Relaxed surfaces of Zr3Zn2Mg2 (I4/mmm)

Miller indices refer to the conventional cell with roughly a = 3.3 Å, c = 26.2 Å. A slab's termination, or an adsorbate's site, needn't be the most stable one. Unless it was free, the lattice is the bulk crystal's, which may come from another functional.

A (001) slab (2 Mg, 2 Zn and 3 Zr atoms), relaxed in RPBE:
7
Lattice="3.1987 0 0 0 3.1987 0 0 0 26.9597" pbc="T T F"
Mg 0 0 7.583
Zr 1.599 1.599 9.754
Zn 0 0 11.598
Zr 1.599 1.599 13.48
Zn 0 0 15.362
Zr 1.599 1.599 17.206
Mg 0 0 19.376

A (001) slab with Cl added as an adsorbate (1 Cl, 8 Mg, 8 Zn and 12 Zr atoms), relaxed in RPBE with the first 20 atoms held:
29
Lattice="6.3973 0 0 0 6.3973 0 0 0 26.9597" pbc="T T F"
Mg 0 0 6.333
Mg 3.199 0 6.333
Mg 0 3.199 6.333
Mg 3.199 3.199 6.333
Zr 1.599 1.599 8.504
Zr 4.798 1.599 8.504
Zr 1.599 4.798 8.504
Zr 4.798 4.798 8.504
Zn 0 0 10.348
Zn 3.199 0 10.348
Zn 0 3.199 10.348
Zn 3.199 3.199 10.348
Zr 1.599 1.599 12.23
Zr 4.798 1.599 12.23
Zr 1.599 4.798 12.23
Zr 4.798 4.798 12.23
Zn 0 0 14.112
Zn 3.199 0 14.112
Zn 0 3.199 14.112
Zn 3.199 3.199 14.112
Zr 1.586 4.798 15.893
Zr 4.811 4.798 15.893
Zr 1.572 1.599 15.972
Zr 4.826 1.599 15.972
Mg 3.199 3.201 18.068
Mg 3.199 6.395 18.068
Mg 0 3.254 18.285
Mg 0 6.342 18.285
Cl 0 4.798 20.27

A (001) slab with Cl added as an adsorbate (1 Cl, 8 Mg, 8 Zn and 12 Zr atoms), relaxed in RPBE with the first 20 atoms held:
29
Lattice="6.3973 0 0 0 6.3973 0 0 0 26.9597" pbc="T T F"
Mg 0 0 6.333
Mg 3.199 0 6.333
Mg 0 3.199 6.333
Mg 3.199 3.199 6.333
Zr 1.599 1.599 8.504
Zr 4.798 1.599 8.504
Zr 1.599 4.798 8.504
Zr 4.798 4.798 8.504
Zn 0 0 10.348
Zn 3.199 0 10.348
Zn 0 3.199 10.348
Zn 3.199 3.199 10.348
Zr 1.599 1.599 12.23
Zr 4.798 1.599 12.23
Zr 1.599 4.798 12.23
Zr 4.798 4.798 12.23
Zn 0 0 14.112
Zn 3.199 0 14.112
Zn 0 3.199 14.112
Zn 3.199 3.199 14.112
Zr 4.792 4.792 15.827
Zr 1.614 1.614 15.981
Zr 4.795 1.6 15.985
Zr 1.6 4.795 15.985
Mg 0.004 0.004 18.124
Mg 3.215 3.215 18.226
Mg 6.328 3.259 18.192
Mg 3.259 6.328 18.192
Cl 4.504 4.504 20.061

A (001) slab with Cl added as an adsorbate (1 Cl, 8 Mg, 8 Zn and 12 Zr atoms), relaxed in RPBE with the first 20 atoms held:
29
Lattice="6.3973 0 0 0 6.3973 0 0 0 26.9597" pbc="T T F"
Mg 0 0 6.333
Mg 3.199 0 6.333
Mg 0 3.199 6.333
Mg 3.199 3.199 6.333
Zr 1.599 1.599 8.504
Zr 4.798 1.599 8.504
Zr 1.599 4.798 8.504
Zr 4.798 4.798 8.504
Zn 0 0 10.348
Zn 3.199 0 10.348
Zn 0 3.199 10.348
Zn 3.199 3.199 10.348
Zr 1.599 1.599 12.23
Zr 4.798 1.599 12.23
Zr 1.599 4.798 12.23
Zr 4.798 4.798 12.23
Zn 0 0 14.112
Zn 3.199 0 14.112
Zn 0 3.199 14.112
Zn 3.199 3.199 14.112
Zr 1.599 1.599 15.82
Zr 4.798 1.599 15.99
Zr 1.599 4.798 15.99
Zr 4.798 4.798 15.986
Mg 0.039 0.039 18.186
Mg 3.16 0.039 18.186
Mg 0.039 3.16 18.186
Mg 3.16 3.16 18.186
Cl 1.599 1.599 20.005

A (001) slab with Cl added as an adsorbate (1 Cl, 8 Mg, 8 Zn and 12 Zr atoms), relaxed in RPBE with the first 20 atoms held:
29
Lattice="6.3973 0 0 0 6.3973 0 0 0 26.9597" pbc="T T F"
Mg 0 0 6.333
Mg 3.199 0 6.333
Mg 0 3.199 6.333
Mg 3.199 3.199 6.333
Zr 1.599 1.599 8.504
Zr 4.798 1.599 8.504
Zr 1.599 4.798 8.504
Zr 4.798 4.798 8.504
Zn 0 0 10.348
Zn 3.199 0 10.348
Zn 0 3.199 10.348
Zn 3.199 3.199 10.348
Zr 1.599 1.599 12.23
Zr 4.798 1.599 12.23
Zr 1.599 4.798 12.23
Zr 4.798 4.798 12.23
Zn 0 0 14.112
Zn 3.199 0 14.112
Zn 0 3.199 14.112
Zn 3.199 3.199 14.112
Zr 1.589 1.589 15.932
Zr 4.808 1.589 15.932
Zr 1.589 4.808 15.932
Zr 4.808 4.808 15.932
Mg 3.199 0 18.145
Mg 0 3.199 18.145
Mg 3.199 3.199 18.089
Mg 0 0 18.283
Cl 0 0 20.589

A (001) slab with OH added as an adsorbate (1 H, 8 Mg, 1 O, 8 Zn and 12 Zr atoms), relaxed in RPBE with the first 20 atoms held:
30
Lattice="6.3973 0 0 0 6.3973 0 0 0 26.9597" pbc="T T F"
Mg 0 0 6.333
Mg 3.199 0 6.333
Mg 0 3.199 6.333
Mg 3.199 3.199 6.333
Zr 1.599 1.599 8.504
Zr 4.798 1.599 8.504
Zr 1.599 4.798 8.504
Zr 4.798 4.798 8.504
Zn 0 0 10.348
Zn 3.199 0 10.348
Zn 0 3.199 10.348
Zn 3.199 3.199 10.348
Zr 1.599 1.599 12.23
Zr 4.798 1.599 12.23
Zr 1.599 4.798 12.23
Zr 4.798 4.798 12.23
Zn 0 0 14.112
Zn 3.199 0 14.112
Zn 0 3.199 14.112
Zn 3.199 3.199 14.112
Zr 1.59 4.798 15.88
Zr 4.817 4.798 15.888
Zr 1.562 1.599 15.991
Zr 4.826 1.599 15.997
Mg 3.196 3.206 18.062
Mg 3.196 6.39 18.062
Mg 0.009 3.301 18.325
Mg 0.009 6.295 18.325
O 0.102 4.798 19.714
H 5.992 4.798 20.54

A (001) slab with OH added as an adsorbate (1 H, 8 Mg, 1 O, 8 Zn and 12 Zr atoms), relaxed in RPBE with the first 20 atoms held:
30
Lattice="6.3973 0 0 0 6.3973 0 0 0 26.9597" pbc="T T F"
Mg 0 0 6.333
Mg 3.199 0 6.333
Mg 0 3.199 6.333
Mg 3.199 3.199 6.333
Zr 1.599 1.599 8.504
Zr 4.798 1.599 8.504
Zr 1.599 4.798 8.504
Zr 4.798 4.798 8.504
Zn 0 0 10.348
Zn 3.199 0 10.348
Zn 0 3.199 10.348
Zn 3.199 3.199 10.348
Zr 1.599 1.599 12.23
Zr 4.798 1.599 12.23
Zr 1.599 4.798 12.23
Zr 4.798 4.798 12.23
Zn 0 0 14.112
Zn 3.199 0 14.112
Zn 0 3.199 14.112
Zn 3.199 3.199 14.112
Zr 1.593 1.606 15.791
Zr 4.793 1.602 16.023
Zr 1.597 4.803 16.023
Zr 4.82 4.776 15.971
Mg 3.303 6.293 18.136
Mg 0.197 0.244 18.27
Mg 2.955 3.002 18.27
Mg 6.339 3.257 18.286
O 1.148 2.051 19.496
H 1.098 2.101 20.468
